Relaxed structures: Mg2AgInS4

In Mg2AgInS4, a fraction x of the Mg atoms was replaced by Cd. Every composition used one cell of 8 atoms with 2 of these sites, and the atoms and the lattice relaxed.

Mg2AgInS4 (Cm), relaxed in PBEsol (VASP):
{"group": "Cm", "cell": {"a": 14.65, "b": 4.057, "c": 7.029, "beta": 117.71}, "sites": [["Ag", "2a", 0.4985, 0.5, 0.0018], ["In", "2a", 0.4759, 0, 0.514], ["Mg", "2a", 0.2295, 0, 0.5743], ["Mg", "2a", 0.2365, 0.5, 0.087], ["S", "2a", 0.1701, 0.5, 0.6905], ["S", "2a", 0.1888, 0, 0.2007], ["S", "2a", 0.4166, 0, 0.7822], ["S", "2a", 0.4293, 0.5, 0.2769]]}

MgCdAgInS4 (Cm), relaxed in PBEsol (VASP):
{"group": "Cm", "cell": {"a": 14.858, "b": 4.081, "c": 7.046, "beta": 117.27}, "sites": [["Ag", "2a", 0.4964, 0.5, 0.0047], ["Cd", "2a", 0.2321, 0, 0.5726], ["In", "2a", 0.4781, 0, 0.5154], ["Mg", "2a", 0.2378, 0.5, 0.0893], ["S", "2a", 0.168, 0.5, 0.6936], ["S", "2a", 0.1838, 0, 0.1861], ["S", "2a", 0.4211, 0, 0.787], ["S", "2a", 0.4276, 0.5, 0.279]]}

MgCdAgInS4 (Cm), relaxed in HSE06 (VASP):
{"group": "Cm", "cell": {"a": 15.045, "b": 4.101, "c": 7.139, "beta": 117.56}, "sites": [["Ag", "2a", 0.4974, 0.5, 0.0071], ["Cd", "2a", 0.2316, 0, 0.5717], ["In", "2a", 0.4785, 0, 0.5155], ["Mg", "2a", 0.2375, 0.5, 0.089], ["S", "2a", 0.1669, 0.5, 0.6945], ["S", "2a", 0.1864, 0, 0.1876], ["S", "2a", 0.4202, 0, 0.7787], ["S", "2a", 0.4265, 0.5, 0.2835]]}

Cd2AgInS4 (Cm), relaxed in r2SCAN (VASP):
{"group": "Cm", "cell": {"a": 15.143, "b": 4.132, "c": 7.196, "beta": 117.08}, "sites": [["Ag", "2a", 0.0102, 0, 0.0037], ["Cd", "2a", 0.2595, 0, 0.905], ["Cd", "2a", 0.2674, 0.5, 0.4288], ["In", "2a", 0.0169, 0.5, 0.4796], ["S", "2a", 0.0665, 0, 0.7092], ["S", "2a", 0.0805, 0.5, 0.2247], ["S", "2a", 0.3233, 0.5, 0.8128], ["S", "2a", 0.3307, 0, 0.3087]]}

Cd2AgInS4 (Cm), relaxed in PBEsol (VASP):
{"group": "Cm", "cell": {"a": 15.022, "b": 4.102, "c": 7.109, "beta": 117.2}, "sites": [["Ag", "2a", 0.0115, 0, 0.0047], ["Cd", "2a", 0.2592, 0, 0.9027], ["Cd", "2a", 0.2668, 0.5, 0.4283], ["In", "2a", 0.0165, 0.5, 0.4796], ["S", "2a", 0.0667, 0, 0.714], ["S", "2a", 0.0796, 0.5, 0.2202], ["S", "2a", 0.3255, 0.5, 0.8154], ["S", "2a", 0.3292, 0, 0.3075]]}

Cd2AgInS4 (Cm), relaxed in HSE06 (VASP):
{"group": "Cm", "cell": {"a": 15.181, "b": 4.136, "c": 7.227, "beta": 117.26}, "sites": [["Ag", "2a", 0.0103, 0, 0.0033], ["Cd", "2a", 0.2605, 0, 0.9053], ["Cd", "2a", 0.2669, 0.5, 0.4279], ["In", "2a", 0.0168, 0.5, 0.4806], ["S", "2a", 0.067, 0, 0.7078], ["S", "2a", 0.0801, 0.5, 0.228], ["S", "2a", 0.3225, 0.5, 0.8108], ["S", "2a", 0.3309, 0, 0.3088]]}
